Relaxed surfaces of ZnGa5Zr2 (I4/mmm)

Miller indices refer to the conventional cell with roughly a = 5.8 Å, c = 8.1 Å. A slab's termination, or an adsorbate's site, needn't be the most stable one. Unless it was free, the lattice is the bulk crystal's, which may come from another functional.

A (101) slab (15 Ga, 3 Zn and 6 Zr atoms), relaxed in r2SCAN with the first 8 atoms held:
24
Lattice="5.7302 0 0 2.8257 4.9851 0 0 0 26.7226" pbc="T T F"
Zn 2.905 1.692 12.189
Ga 5.77 1.692 12.189
Ga 4.317 4.185 12.189
Zr 7.182 4.185 12.189
Ga 0.079 0.046 14.534
Ga 2.944 0.046 14.534
Ga 1.492 2.538 14.534
Zr 4.357 2.538 14.534
Ga 2.931 0.018 7.25
Ga 1.461 2.541 7.25
Zn 8.553 4.983 7.314
Zr 4.319 2.517 7.671
Ga 4.313 0.825 9.823
Ga 2.845 3.345 9.823
Ga 5.816 3.389 9.782
Zr 1.448 0.844 9.899
Zr 1.516 0.883 16.804
Ga 4.382 0.941 16.929
Ga 2.98 3.348 16.929
Zn 5.78 3.368 16.904
Zr 7.264 4.232 19.106
Ga 5.838 1.75 19.444
Ga 4.401 4.216 19.444
Ga 2.972 1.731 19.493

A (213) slab (30 Ga, 6 Zn and 12 Zr atoms), relaxed in r2SCAN with the first 16 atoms held:
48
Lattice="5.7302 0 0 -2.8257 12.5697 0 0 0 25.228" pbc="T T F"
Zr 1.531 3.618 11.219
Ga 4.396 3.618 11.219
Ga 0.118 9.903 11.219
Ga 2.983 9.903 11.219
Ga 0.118 5.931 12.149
Zn 2.983 5.931 12.149
Zr -1.295 12.216 12.149
Ga 1.57 12.216 12.149
Ga 0.118 1.959 13.079
Ga 2.983 1.959 13.079
Zr -1.295 8.244 13.079
Ga 1.57 8.244 13.079
Ga 1.57 4.271 14.009
Zr 4.436 4.271 14.009
Zn 0.158 10.556 14.009
Ga 3.023 10.556 14.009
Ga 1.464 7.183 7.345
Ga 2.91 0.739 7.526
Ga 0.11 0.754 7.619
Zr -1.396 6.938 7.664
Ga 1.492 3.005 8.095
Ga 2.962 9.284 8.276
Zn 0.041 9.263 8.367
Zr 4.349 2.983 8.544
Ga -1.303 11.483 8.959
Ga 0.159 5.251 9.2
Ga 2.866 5.261 9.25
Zr 1.555 11.535 9.427
Ga 2.872 1.279 10.233
Zn 0.094 1.3 10.297
Ga -1.355 7.589 10.305
Zr 1.516 7.569 10.363
Zr 4.431 0.335 14.844
Ga 1.567 0.242 14.926
Ga 3.061 6.594 14.929
Ga 0.095 6.609 14.975
Zr 1.626 8.903 15.818
Zn 0.074 2.637 16.044
Ga 3.069 2.627 16.036
Ga -1.24 8.94 16.324
Zr 1.616 4.942 16.65
Ga 0.212 11.155 16.886
Ga 3.024 11.147 16.956
Ga 4.479 4.853 17.115
Zr 1.592 0.858 17.56
Zn 3.172 7.074 17.615
Ga 0.164 7.092 17.675
Ga 4.465 0.851 17.846
